Relaxed point defects in Ca2BiVO6 (Cmc21)

Each is one defect in a periodic cell, named by the atoms that it adds and removes. Nearby atoms may have rearranged, and its site needn't be the most stable one. Unless it was free, the lattice is the bulk crystal's, which may come from another functional.

O in place of one V atom (Bi8Ca16O49V7, charge -2, atomic moments summing to 0.8 μB), loosely relaxed in r2SCAN:
80
Lattice="-8.8777 0 5.5444 -8.8777 0 -5.5444 0 -11.9367 0" pbc="T T T"
Bi -8.694 -7.255 -5.322
O -7.349 -8.531 -4.255
O -7.565 -5.76 -4.116
O -8.885 -2.214 -4.099
O -10.266 -6.048 -4.032
O -9.05 -11.461 -3.851
O -10.373 -9.484 -3.709
O -9.373 -10.283 -3.007
Ca -6.239 -7.275 -2.85
Ca -10.628 -1.204 -2.834
Ca -7.193 -1.175 -2.799
Bi -13.336 -10.83 -2.719
Bi -4.42 -10.827 -2.701
Ca -11.309 -7.605 -2.719
Bi -8.973 -4.912 -2.69
O -5.864 -11.9 -1.38
O -7.541 -6.032 -1.362
O -11.983 -0.052 -1.401
O -3.167 -0.143 -1.414
O -14.701 -11.92 -1.348
O -10.232 -6.143 -1.314
O -13.334 -3.776 -1.317
O -4.45 -3.8 -1.315
O -14.586 -8.95 -1.049
O -13.217 -6.609 -0.975
O -4.319 -6.582 -0.951
O -8.932 -0.557 -0.982
O -11.897 -8.984 -0.892
O -3.022 -8.983 -0.934
O -5.769 -8.868 -0.928
O -10.283 -2.947 -0.912
O -7.507 -2.886 -0.939
O -8.868 -9.12 -0.699
V -13.276 -8.179 -0.264
V -4.36 -8.155 -0.253
V -8.909 -2.144 -0.273
Ca -10.52 -10.645 -0.092
Ca -1.723 -10.819 -0.049
Ca -7.156 -10.512 -0.03
Ca -11.612 -4.779 -0.024
Ca -2.704 -4.845 0.034
Ca -6.224 -4.665 -0.003
Ca -15.096 -4.646 0.004
Bi -8.843 -7.094 0.085
Bi -4.584 -1.09 0.06
Bi -13.336 -1.028 0.052
Ca -16.035 -10.453 0.177
O -14.666 -11.839 1.421
O -11.941 -11.837 1.356
O -5.872 -11.821 1.388
O -10.232 -5.932 1.404
O -7.481 -5.947 1.426
O -8.897 -2.164 1.446
O -3.191 -0.036 1.35
O -13.26 -8.187 1.466
O -4.32 -8.157 1.477
O -13.372 -5.315 1.748
O -4.583 -5.278 1.741
O -8.848 -11.306 1.823
O -11.941 -3.021 1.83
O -3.046 -3.043 1.842
O -10.234 -8.957 1.937
O -7.42 -8.962 1.946
O -14.711 -2.947 1.87
O -5.829 -2.886 1.864
V -8.835 -9.732 2.546
V -13.337 -3.763 2.504
V -4.471 -3.737 2.497
Ca -10.662 -1.285 2.737
Ca -11.543 -7.245 2.797
Ca -6.068 -7.187 2.774
Ca -7.21 -1.145 2.783
Bi -8.883 -4.964 2.934
O -10.277 -5.985 4.145
O -7.446 -6.07 4.213
O -8.857 -9.778 4.266
O -9.028 -0.684 4.5
O -10.269 -3.06 4.631
O -7.492 -2.913 4.587
V -8.916 -2.227 5.262

O in place of one V atom (Bi8Ca16O49V7, charge -4, atomic moments summing to 0.9 μB), loosely relaxed in r2SCAN:
80
Lattice="-8.8777 0 5.5444 -8.8777 0 -5.5444 0 -11.9367 0" pbc="T T T"
Bi -8.856 -7.267 -5.444
O -8.804 -0.354 -4.487
O -7.988 -8.991 -4.406
O -10.266 -6.089 -4.052
O -7.547 -6.109 -4.085
O -8.786 -2.721 -3.946
O -11.882 -3.07 -3.598
O -10.952 -9.34 -3.459
Ca -10.466 -1.267 -2.93
Ca -7.138 -1.219 -2.945
O -10.22 -10.31 -2.786
Bi -13.27 -10.889 -2.744
Ca -6.988 -8.028 -2.679
Bi -8.882 -4.987 -2.707
Ca -11.676 -7.233 -2.622
O -5.753 -11.933 -1.454
O -3.024 -11.921 -1.365
O -14.557 -0.103 -1.392
O -11.875 -0.098 -1.44
O -7.519 -6.166 -1.345
O -10.318 -6.042 -1.289
O -4.329 -3.761 -1.271
O -13.341 -3.761 -1.236
O -8.752 -0.561 -1.144
O -8.608 -9.121 -1.016
O -14.745 -8.97 -0.996
O -5.659 -8.992 -0.952
O -13.465 -6.591 -0.886
O -7.397 -2.953 -0.948
O -10.181 -2.883 -0.943
O -2.922 -8.807 -0.816
O -4.376 -6.5 -0.789
O -12.029 -8.859 -0.74
O -16.278 -2.839 -0.73
O -1.378 -2.667 -0.718
Ca -10.433 -10.499 -0.36
V -8.765 -2.115 -0.347
V -13.487 -8.161 -0.161
V -4.363 -8.117 -0.215
Ca -16.128 -10.768 -0.09
Ca -6.125 -4.831 -0.072
Ca -7.143 -10.586 -0.047
Ca -11.489 -4.576 0.028
Bi -4.451 -1.064 -0.022
Bi -8.898 -7.113 0.122
Ca -15.097 -4.73 0.137
Ca -2.546 -4.623 0.093
Bi -13.179 -1.011 0.083
Ca -1.552 -10.683 0.233
O -11.838 -11.723 1.32
O -5.809 -11.901 1.363
O -14.565 -11.772 1.365
O -8.765 -2.061 1.366
O -3.116 -0.039 1.358
O -8.992 -11.138 1.545
O -4.486 -8.179 1.506
O -7.444 -5.831 1.47
O -10.248 -5.707 1.478
O -13.625 -8.142 1.566
O -13.128 -5.203 1.754
O -5.768 -3.099 1.826
O -7.518 -8.89 1.887
O -10.334 -8.747 1.87
O -14.587 -2.949 1.896
O -11.82 -2.837 1.92
O -4.368 -5.42 1.956
V -8.976 -9.647 2.414
V -13.181 -3.68 2.548
V -4.408 -3.823 2.582
Bi -13.193 -10.773 2.814
Ca -6.202 -7.191 2.812
Ca -11.705 -6.995 2.768
Ca -7.014 -1.406 2.836
Ca -10.439 -1.07 2.757
Bi -8.858 -4.836 2.91
O -9.001 -9.829 4.11
O -10.327 -5.811 4.142
O -7.518 -6.014 4.241
O -8.678 -0.671 4.17
V -8.795 -1.977 5.455

O in place of one Bi atom (Bi7Ca16O49V8, charge +1), loosely relaxed in r2SCAN:
80
Lattice="-8.8777 0 5.5444 -8.8777 0 -5.5444 0 -11.9367 0" pbc="T T T"
O -10.289 -5.95 -4.342
O -8.873 -2.327 -4.065
O -7.347 -5.685 -3.92
O -8.91 -11.376 -3.683
O -7.476 -9.084 -3.649
O -10.29 -9.028 -3.642
V -8.894 -9.785 -2.996
Ca -11.584 -7.315 -2.758
Ca -6.238 -7.31 -2.798
Ca -7.141 -1.269 -2.806
Ca -10.601 -1.215 -2.798
Bi -13.316 -10.854 -2.671
Bi -4.455 -10.856 -2.694
Bi -8.712 -4.902 -2.626
O -10.214 -6.027 -1.392
O -14.672 -0.065 -1.37
O -5.794 -0.074 -1.366
O -11.955 -0.044 -1.361
O -3.068 -0.02 -1.366
O -8.89 -9.743 -1.26
O -7.554 -6.113 -1.281
O -13.314 -3.752 -1.293
O -4.49 -3.675 -1.332
O -7.675 -3.241 -1.138
O -13.284 -6.612 -0.969
O -4.493 -6.567 -0.967
O -8.802 -0.721 -0.98
O -14.628 -8.983 -0.936
O -11.881 -8.904 -0.913
O -5.862 -8.921 -0.904
O -3.112 -8.903 -0.935
O -10.38 -2.915 -0.909
V -8.918 -2.297 -0.307
V -13.284 -8.169 -0.24
V -4.486 -8.136 -0.244
Ca -10.638 -10.666 0.015
Ca -7.151 -10.689 -0.005
Ca -16.02 -10.634 0.016
Ca -1.755 -10.566 0.018
Ca -6.133 -4.761 -0.019
Ca -15.078 -4.734 -0.022
Ca -11.591 -4.724 0.049
Ca -2.816 -4.431 0.038
O -0.845 -6.554 0.086
Bi -13.319 -1.087 0.079
Bi -4.406 -1.041 0.08
Bi -8.92 -7.09 0.163
O -14.674 -11.882 1.401
O -11.978 -11.88 1.417
O -5.787 -11.873 1.412
O -3.083 -11.829 1.403
O -7.508 -5.92 1.385
O -8.838 -2.312 1.417
O -13.303 -8.172 1.491
O -4.472 -8.158 1.487
O -10.211 -5.956 1.549
O -8.896 -11.36 1.804
O -7.571 -8.971 1.781
O -13.238 -5.295 1.787
O -4.353 -5.28 1.77
O -5.897 -3.051 1.844
O -11.916 -2.954 1.83
O -14.66 -2.946 1.753
O -3.129 -2.894 1.844
O -10.338 -9.033 1.87
V -8.921 -9.772 2.506
V -13.308 -3.722 2.471
V -4.475 -3.737 2.53
Ca -11.606 -7.276 2.835
Ca -10.588 -1.236 2.755
Ca -7.155 -1.248 2.761
Ca -6.244 -7.34 2.855
Bi -8.687 -4.876 2.898
O -7.408 -5.944 4.09
O -8.875 -9.769 4.214
O -10.296 -6.011 4.479
O -7.538 -2.983 4.534
O -10.284 -2.911 4.584
O -8.846 -0.625 4.631
V -8.877 -2.21 5.285

O in place of one Bi atom (Bi7Ca16O49V8, charge -1), loosely relaxed in r2SCAN:
80
Lattice="-8.8777 0 5.5444 -8.8777 0 -5.5444 0 -11.9367 0" pbc="T T T"
O -10.343 -5.973 -4.342
O -8.88 -2.22 -4.07
O -7.36 -5.778 -4.003
O -8.878 -11.363 -3.698
O -10.298 -9.077 -3.625
O -7.45 -9.086 -3.628
V -8.873 -9.784 -2.99
Ca -11.552 -7.324 -2.798
Ca -6.239 -7.258 -2.822
Bi -8.755 -4.915 -2.755
Ca -10.612 -1.252 -2.765
Ca -7.15 -1.249 -2.773
Bi -13.309 -10.845 -2.663
Bi -4.456 -10.84 -2.684
O -10.236 -6.074 -1.424
O -11.961 -0.059 -1.352
O -5.8 -0.05 -1.351
O -3.087 -0.023 -1.35
O -8.877 -9.772 -1.261
O -7.539 -6.045 -1.324
O -13.306 -3.771 -1.294
O -4.48 -3.721 -1.331
O -14.669 -0.039 -1.344
O -3.139 -8.955 -0.965
O -13.249 -6.627 -0.99
O -4.476 -6.589 -0.987
O -7.541 -3.014 -0.988
O -8.874 -0.646 -0.964
O -14.631 -8.969 -0.949
O -11.885 -8.953 -0.909
O -5.884 -8.917 -0.901
O -10.312 -2.939 -0.891
V -13.273 -8.181 -0.255
V -4.489 -8.155 -0.263
V -8.894 -2.221 -0.26
Ca -10.613 -10.694 0.02
Ca -7.143 -10.675 0.023
Ca -16.01 -10.609 0.031
Ca -1.753 -10.586 0.028
O -1.003 -6.716 0.029
Ca -11.56 -4.761 0.002
Ca -15.097 -4.741 -0.002
Ca -6.192 -4.724 -0.02
Ca -2.805 -4.521 0.015
Bi -8.911 -7.074 0.088
Bi -13.328 -1.091 0.106
Bi -4.429 -1.063 0.093
O -14.681 -11.879 1.416
O -11.976 -11.874 1.426
O -5.782 -11.871 1.427
O -3.075 -11.866 1.416
O -7.529 -5.916 1.368
O -13.297 -8.167 1.473
O -4.453 -8.173 1.462
O -10.233 -5.969 1.493
O -8.856 -2.218 1.464
O -8.881 -11.351 1.818
O -7.517 -9.004 1.846
O -13.247 -5.304 1.776
O -4.428 -5.298 1.764
O -14.679 -2.956 1.801
O -11.923 -2.959 1.836
O -10.301 -9.036 1.878
O -5.868 -3.004 1.872
O -3.096 -2.959 1.852
V -8.894 -9.772 2.536
V -4.471 -3.755 2.532
V -13.31 -3.738 2.479
Ca -11.582 -7.282 2.816
Ca -6.208 -7.272 2.807
Ca -10.609 -1.239 2.776
Ca -7.152 -1.23 2.789
Bi -8.722 -4.899 2.923
O -7.338 -5.903 4.061
O -8.879 -9.791 4.241
O -10.315 -6.004 4.374
O -10.312 -2.892 4.623
O -7.526 -2.933 4.587
O -8.879 -0.606 4.595
V -8.896 -2.178 5.292

O in place of one Bi atom (Bi7Ca16O49V8, charge -2, atomic moments summing to 0.8 μB), loosely relaxed in r2SCAN:
80
Lattice="-8.8777 0 5.5444 -8.8777 0 -5.5444 0 -11.9367 0" pbc="T T T"
O -7.75 -5.261 -4.404
O -8.864 -2.217 -4.066
O -10.402 -5.784 -3.977
O -8.994 -11.398 -3.717
O -7.49 -9.183 -3.628
O -10.342 -9.075 -3.634
V -8.948 -9.831 -3.001
Ca -11.585 -7.234 -2.82
Ca -7.125 -1.353 -2.762
Ca -10.601 -1.232 -2.786
Bi -4.486 -10.885 -2.679
Bi -13.32 -10.834 -2.669
Ca -6.245 -7.498 -2.689
Bi -9.169 -4.813 -2.621
O -7.643 -6.094 -1.608
O -13.193 -3.73 -1.395
O -11.964 -0.064 -1.352
O -5.815 -0.108 -1.359
O -14.673 -0.032 -1.351
O -3.101 -0.048 -1.352
O -8.944 -9.835 -1.274
O -10.348 -6.052 -1.29
O -4.43 -3.767 -1.315
O -14.703 -8.971 -0.973
O -4.612 -6.686 -1.001
O -13.346 -6.602 -1.005
O -8.84 -0.647 -0.979
O -5.896 -9.049 -0.869
O -3.142 -8.974 -0.935
O -11.96 -8.942 -0.918
O -7.488 -2.988 -0.896
O -10.277 -2.948 -0.88
V -13.356 -8.165 -0.276
Ca -14.964 -4.702 -0.274
V -4.517 -8.23 -0.241
V -8.864 -2.202 -0.235
Ca -6.188 -4.83 -0.123
Ca -7.215 -10.769 0.015
Ca -10.689 -10.655 0.042
Ca -16.047 -10.647 0.012
Ca -1.769 -10.624 0.018
Bi -8.919 -7.137 0.016
Ca -2.587 -4.706 -0.022
Ca -11.573 -4.739 0.067
Bi -13.351 -1.104 0.084
Bi -4.439 -1.106 0.116
O -15.888 -6.357 1.052
O -7.524 -6.036 1.194
O -14.717 -11.924 1.414
O -12.01 -11.91 1.425
O -5.797 -11.875 1.422
O -3.103 -11.871 1.42
O -10.232 -6.071 1.354
O -13.362 -8.203 1.451
O -4.478 -8.204 1.478
O -8.856 -2.144 1.478
O -4.474 -5.301 1.698
O -3.037 -2.944 1.746
O -8.942 -11.366 1.823
O -7.549 -9.053 1.827
O -13.215 -5.33 1.785
O -14.646 -2.999 1.821
O -11.892 -2.983 1.835
O -5.79 -2.937 1.811
O -10.339 -9.058 1.87
V -4.404 -3.747 2.421
V -8.932 -9.784 2.532
V -13.271 -3.773 2.502
Ca -6.285 -7.261 2.738
Ca -11.586 -7.235 2.8
Ca -10.604 -1.25 2.794
Ca -7.124 -1.259 2.787
Bi -8.941 -4.938 2.874
O -7.357 -5.8 3.906
O -10.415 -5.867 4.033
O -8.91 -9.788 4.24
O -10.198 -2.895 4.588
O -7.394 -2.815 4.617
O -8.862 -0.566 4.622
V -8.823 -2.153 5.295

O in place of one Bi atom (Bi7Ca16O49V8, charge +2, atomic moments summing to 0.9 μB), relaxed in r2SCAN:
80
Lattice="-8.8777 0 5.5444 -8.8777 0 -5.5444 0 -11.9367 0" pbc="T T T"
O -8.853 -6.408 -5.006
O -9.966 -6.017 -4.33
O -7.74 -6.002 -4.34
O -8.884 -2.32 -4.021
O -10.317 -9.152 -3.592
O -7.512 -9.13 -3.603
O -8.891 -11.488 -3.383
V -8.906 -9.84 -2.897
Ca -11.598 -7.38 -2.837
Ca -6.201 -7.4 -2.822
Ca -10.616 -1.225 -2.786
Ca -7.141 -1.23 -2.787
Bi -4.479 -10.866 -2.693
Bi -13.268 -10.839 -2.7
Bi -8.879 -4.716 -2.44
O -10.256 -6.053 -1.5
O -7.52 -6.059 -1.483
O -14.67 -11.913 -1.381
O -4.397 -3.762 -1.35
O -13.292 -3.731 -1.383
O -11.947 -0.061 -1.352
O -5.819 -0.068 -1.351
O -3.088 -0.036 -1.378
O -8.902 -9.717 -1.161
O -13.302 -6.571 -1.028
O -4.514 -6.615 -1.046
O -14.683 -8.881 -0.94
O -11.907 -8.89 -0.943
O -5.905 -8.918 -0.937
O -3.131 -8.923 -0.917
O -10.182 -3.174 -0.949
O -7.533 -3.174 -0.95
O -16.212 -2.625 -0.846
O -8.854 -0.846 -0.498
V -4.518 -8.157 -0.267
V -13.295 -8.13 -0.277
Ca -11.737 -4.83 -0.065
Ca -6.006 -4.849 -0.056
Ca -15.079 -4.469 -0.083
Ca -2.592 -4.482 -0.098
V -8.856 -2.482 -0.104
Ca -16.021 -10.589 -0.008
Ca -1.758 -10.616 -0.01
Bi -8.891 -7.175 -0.029
Ca -10.684 -10.669 0.063
Ca -7.123 -10.689 0.058
Bi -13.382 -1.066 0.062
Bi -4.409 -1.076 0.074
O -10.217 -5.943 1.254
O -7.59 -5.935 1.268
O -14.719 -11.868 1.397
O -12.012 -11.921 1.422
O -5.753 -11.891 1.418
O -3.057 -11.884 1.399
O -13.281 -8.133 1.45
O -4.549 -8.113 1.461
O -13.472 -5.325 1.702
O -4.248 -5.326 1.692
O -5.764 -3.044 1.732
O -8.856 -2.87 1.686
O -10.281 -9.013 1.826
O -7.536 -8.978 1.819
O -11.942 -3.065 1.753
O -2.984 -2.972 1.797
O -14.723 -2.968 1.856
O -8.878 -11.405 1.966
V -4.374 -3.768 2.434
V -8.896 -9.759 2.544
V -13.333 -3.778 2.464
Bi -8.927 -4.956 2.643
Ca -11.56 -7.303 2.836
Ca -6.264 -7.255 2.85
Ca -10.65 -1.261 2.781
Ca -7.066 -1.245 2.774
O -10.379 -5.639 3.887
O -7.387 -5.454 3.866
O -8.893 -9.634 4.239
O -10.095 -2.867 4.502
O -8.918 -0.436 4.856
V -8.816 -2.069 5.352

Ca in place of one O atom (Bi8Ca17O47V8, charge +2), loosely relaxed in r2SCAN:
80
Lattice="-8.8777 0 5.5444 -8.8777 0 -5.5444 0 -11.9367 0" pbc="T T T"
Bi -8.878 -7.097 -5.424
O -7.496 -5.865 -4.327
O -10.43 -6.254 -4.06
O -8.607 -2.25 -3.986
O -8.865 -11.341 -3.748
O -7.718 -8.875 -3.745
O -10.48 -9.183 -3.614
O -11.73 -3.25 -3.615
O -5.538 -2.424 -3.195
Ca -7.255 -3.983 -3.141
V -8.988 -9.778 -3.02
Ca -11.835 -7.502 -2.809
Ca -6.362 -7.24 -2.803
Ca -10.585 -1.362 -2.784
Bi -13.269 -10.933 -2.696
Ca -7.183 -0.812 -2.718
Bi -9.802 -5.067 -2.324
O -7.794 -5.879 -1.482
O -11.96 -0.179 -1.374
O -3.027 -0.081 -1.375
O -14.663 -0.04 -1.36
O -5.733 -11.775 -1.318
O -8.908 -9.791 -1.3
O -13.253 -3.792 -1.297
O -4.351 -3.828 -1.143
O -6.008 -8.85 -1.003
O -13.323 -6.64 -1.001
O -4.581 -6.579 -0.979
O -7.443 -2.993 -0.976
O -8.913 -0.683 -0.958
O -3.206 -8.958 -0.938
O -14.816 -8.893 -0.901
O -12.036 -9.013 -0.843
O -16.204 -3.065 -0.842
O -10.258 -3.069 -0.76
Ca -14.974 -5.022 -0.37
V -4.602 -8.168 -0.309
V -13.407 -8.187 -0.222
V -8.823 -2.252 -0.242
Ca -16.083 -10.679 -0.062
Ca -10.639 -10.784 -0.031
Ca -1.829 -10.668 0.03
Bi -4.473 -1.074 0.019
Ca -7.141 -10.618 0.083
Bi -8.883 -7.117 0.075
Ca -2.644 -4.791 0.061
Ca -6.164 -4.734 0.101
Bi -13.372 -1.066 0.126
Ca -11.733 -4.63 0.239
O -7.584 -5.995 1.332
O -5.793 -11.904 1.421
O -14.643 -11.685 1.37
O -4.641 -8.286 1.413
O -10.326 -6.034 1.352
O -11.923 -0.054 1.418
O -3.077 -0.085 1.406
O -13.43 -8.037 1.496
O -8.739 -2.238 1.468
O -7.723 -8.932 1.728
O -8.93 -11.365 1.824
O -10.461 -9.126 1.849
O -13.707 -4.966 1.813
O -5.674 -3.006 1.821
O -4.501 -5.433 1.863
O -11.679 -3.126 2.057
V -9.023 -9.79 2.495
V -4.354 -3.852 2.526
Ca -6.32 -7.402 2.715
V -13.194 -3.568 2.712
Bi -13.192 -10.817 2.82
Ca -11.616 -7.361 2.834
Bi -8.988 -4.961 2.841
Ca -7.025 -1.346 2.8
Ca -10.474 -1.234 2.814
O -7.627 -6.155 4.026
O -8.986 -9.751 4.216
O -10.298 -6.068 4.182
O -8.731 -0.727 4.59
O -10.098 -3.064 4.755
V -8.706 -2.274 5.349

Ca in place of one O atom (Bi8Ca17O47V8, charge +4), loosely relaxed in r2SCAN:
80
Lattice="-8.8777 0 5.5444 -8.8777 0 -5.5444 0 -11.9367 0" pbc="T T T"
O -10.262 -6.05 -4.18
O -8.76 -2.333 -4.143
O -7.774 -9.007 -4.001
O -8.946 -11.442 -3.763
O -10.464 -9.161 -3.777
O -11.653 -3.321 -3.479
O -7.339 -5.801 -3.171
V -9.029 -9.851 -3.141
Bi -9.205 -4.767 -2.862
Ca -7.032 -1.282 -2.906
Bi -13.198 -10.82 -2.818
Ca -6.364 -7.82 -2.773
V -13.185 -3.655 -2.76
Ca -10.531 -1.263 -2.839
Ca -11.522 -7.381 -2.671
O -11.88 -0.043 -1.461
O -14.576 -11.81 -1.413
O -8.893 -9.695 -1.433
O -10.053 -6.046 -1.352
O -4.32 -3.796 -1.398
O -3.083 -0.177 -1.44
O -5.776 -0.101 -1.45
Ca -6.223 -5.071 -1.323
O -4.643 -6.732 -1.241
O -14.798 -8.887 -1.129
O -13.398 -6.608 -1.073
O -13.202 -3.844 -1.063
O -12.007 -8.928 -0.952
O -8.705 -0.646 -1.016
O -5.824 -9.073 -0.865
O -3.042 -8.891 -0.898
O -10.16 -2.926 -0.936
O -7.385 -3.093 -0.849
V -13.448 -8.177 -0.37
V -4.472 -8.178 -0.286
V -8.769 -2.19 -0.298
Ca -7.188 -10.766 -0.113
Ca -1.789 -10.819 -0.091
Ca -15.992 -10.638 -0.07
Ca -10.668 -10.63 -0.068
Bi -0.359 -7.39 -0.062
Bi -4.487 -1.11 0.032
Bi -13.286 -1.035 -0.039
Ca -2.913 -4.755 0.136
Ca -11.379 -4.69 0.053
Bi -8.961 -7.206 0.2
Ca -15.003 -4.846 0.184
O -7.329 -5.916 0.589
O -14.647 -11.851 1.328
O -11.922 -11.909 1.332
O -5.766 -11.771 1.307
O -3.066 -0.091 1.335
O -13.544 -8.206 1.36
O -4.421 -7.916 1.414
Ca -6.919 -3.868 1.366
O -8.637 -2.263 1.445
O -10.15 -6.046 1.524
O -13.107 -5.286 1.72
O -8.844 -11.276 1.791
O -10.379 -9.021 1.791
O -7.675 -8.77 1.808
O -14.505 -3.001 1.791
O -11.629 -3.033 1.815
O -4.919 -5.033 1.937
O -5.458 -2.457 2.34
V -13.076 -3.715 2.425
V -8.958 -9.692 2.478
Ca -11.807 -7.283 2.633
Ca -6.211 -7.124 2.668
Ca -10.521 -1.2 2.671
Bi -13.267 -10.925 2.792
Ca -7.142 -0.9 2.796
Bi -9.255 -4.897 3.226
O -8.966 -9.687 4.216
O -10.574 -6.157 4.234
O -7.794 -6.132 4.341
O -8.875 -0.767 4.515
O -10.17 -3.27 4.634
O -7.446 -3.132 4.551
V -8.8 -2.344 5.228

Ca in place of one O atom (Bi8Ca17O47V8, charge +3, atomic moments summing to 0.7 μB), loosely relaxed in r2SCAN:
80
Lattice="-8.8777 0 5.5444 -8.8777 0 -5.5444 0 -11.9367 0" pbc="T T T"
Bi -8.884 -7.112 -5.433
O -7.603 -5.791 -4.28
O -10.432 -6.242 -4.036
O -8.588 -2.3 -3.955
O -7.74 -8.887 -3.774
O -8.903 -11.354 -3.741
O -10.495 -9.172 -3.634
O -11.649 -3.293 -3.586
Ca -7.129 -3.923 -3.152
O -5.455 -2.328 -3.118
V -9.01 -9.779 -3.032
Ca -11.878 -7.53 -2.84
Ca -6.443 -7.245 -2.779
Ca -10.572 -1.322 -2.799
Bi -13.284 -10.948 -2.71
Ca -7.177 -0.765 -2.726
Bi -9.749 -5.017 -2.416
O -7.959 -5.948 -1.444
O -11.959 -0.174 -1.386
O -14.664 -0.052 -1.373
O -3.03 -0.075 -1.394
O -5.725 -11.736 -1.329
O -8.923 -9.782 -1.315
O -13.223 -3.834 -1.298
O -13.367 -6.666 -1.06
O -4.344 -3.839 -1.123
O -3.258 -8.937 -0.961
O -6.078 -8.828 -0.993
O -4.646 -6.566 -0.991
O -7.432 -3.043 -0.996
O -14.821 -8.921 -0.888
O -8.854 -0.684 -0.944
O -12.036 -8.991 -0.831
O -16.166 -3.069 -0.819
O -10.223 -3.059 -0.811
V -4.656 -8.157 -0.323
Ca -14.961 -5.034 -0.348
V -8.788 -2.264 -0.253
V -13.423 -8.185 -0.221
Ca -16.099 -10.703 -0.08
Ca -10.66 -10.773 -0.044
Ca -1.877 -10.647 0.02
Ca -2.641 -4.8 0.043
Bi -4.488 -1.065 -0.007
Ca -7.163 -10.649 0.076
Ca -6.15 -4.752 0.127
Bi -13.368 -1.053 0.109
Bi -8.82 -7.229 0.203
Ca -11.686 -4.529 0.27
O -14.64 -11.676 1.349
O -10.303 -6.031 1.286
O -5.811 -11.921 1.412
O -4.679 -8.286 1.399
O -7.543 -6.042 1.371
O -11.92 -0.058 1.404
O -3.095 -0.092 1.389
O -13.48 -7.962 1.49
O -8.713 -2.273 1.456
O -7.753 -8.923 1.723
O -8.951 -11.365 1.834
O -4.453 -5.437 1.845
O -13.718 -4.866 1.794
O -5.614 -3.015 1.815
O -10.477 -9.117 1.85
O -11.61 -3.128 2.113
V -9.052 -9.794 2.504
V -4.304 -3.867 2.528
V -13.15 -3.519 2.747
Bi -13.182 -10.808 2.797
Ca -11.648 -7.35 2.812
Ca -6.319 -7.438 2.769
Ca -6.998 -1.388 2.805
Ca -10.445 -1.204 2.808
Bi -8.986 -4.961 2.859
O -7.632 -6.159 4.058
O -9.01 -9.744 4.222
O -10.302 -6.091 4.165
O -8.723 -0.759 4.61
O -10.049 -3.122 4.76
V -8.685 -2.303 5.366

Ca in place of one O atom (Bi8Ca17O47V8, charge +1, atomic moments summing to 0.8 μB), loosely relaxed in r2SCAN:
80
Lattice="-8.8777 0 5.5444 -8.8777 0 -5.5444 0 -11.9367 0" pbc="T T T"
Bi -8.872 -7.095 -5.439
O -7.484 -5.896 -4.333
O -10.487 -6.267 -4.129
O -8.674 -2.294 -3.966
O -8.858 -11.368 -3.711
O -7.665 -8.915 -3.738
O -10.434 -9.181 -3.625
O -5.661 -2.556 -3.319
V -8.955 -9.787 -3.011
Ca -7.382 -4.111 -3.006
Ca -11.82 -7.52 -2.819
Ca -6.281 -7.242 -2.821
Ca -10.609 -1.336 -2.765
Bi -13.301 -10.921 -2.676
Bi -4.337 -10.833 -2.681
Ca -7.195 -0.892 -2.703
Bi -10.069 -5.017 -2.372
O -7.433 -5.857 -1.423
O -11.964 -0.136 -1.353
O -5.749 -11.838 -1.303
O -8.884 -9.774 -1.293
O -13.294 -3.72 -1.3
O -3.049 -0.11 -1.348
O -14.679 -0.05 -1.337
O -4.406 -3.815 -1.19
O -5.906 -8.876 -1.04
O -13.344 -6.63 -1.005
O -4.408 -6.615 -1.008
O -7.46 -2.921 -0.951
O -12.001 -8.989 -0.875
O -3.125 -9.011 -0.944
O -14.775 -8.922 -0.895
O -16.271 -3.051 -0.859
O -8.928 -0.637 -0.919
O -1.284 -3.053 -0.794
O -10.296 -3.006 -0.758
V -4.507 -8.188 -0.329
Ca -14.999 -4.972 -0.344
V -13.377 -8.183 -0.234
V -8.856 -2.214 -0.22
Bi -8.842 -6.961 -0.109
Ca -16.062 -10.676 -0.02
Ca -10.62 -10.747 -0.001
Ca -1.788 -10.715 0.034
Ca -2.703 -4.817 0.006
Ca -7.113 -10.602 0.075
Ca -6.176 -4.7 0.117
Bi -13.357 -1.058 0.132
Bi -4.471 -1.093 0.074
Ca -11.757 -4.627 0.22
O -10.323 -5.983 1.317
O -7.594 -5.965 1.349
O -5.807 -11.91 1.443
O -14.648 -11.728 1.408
O -4.6 -8.28 1.396
O -11.924 -0.022 1.435
O -3.09 -0.044 1.428
O -13.364 -8.084 1.485
O -8.785 -2.239 1.491
O -10.355 -9.113 1.841
O -7.577 -9.057 1.837
O -4.518 -5.381 1.824
O -13.633 -5.067 1.784
O -3.009 -3.076 1.809
O -8.921 -11.409 1.873
O -5.778 -3.012 1.862
O -11.775 -3.073 2.007
V -8.954 -9.822 2.53
V -4.4 -3.803 2.518
Ca -6.303 -7.372 2.691
V -13.261 -3.613 2.656
Ca -11.538 -7.372 2.79
Bi -8.97 -4.967 2.807
Ca -10.512 -1.251 2.828
Ca -7.088 -1.318 2.826
O -7.606 -6.151 4.03
O -10.272 -6.074 4.166
O -8.958 -9.772 4.256
O -8.793 -0.718 4.65
V -8.768 -2.286 5.371
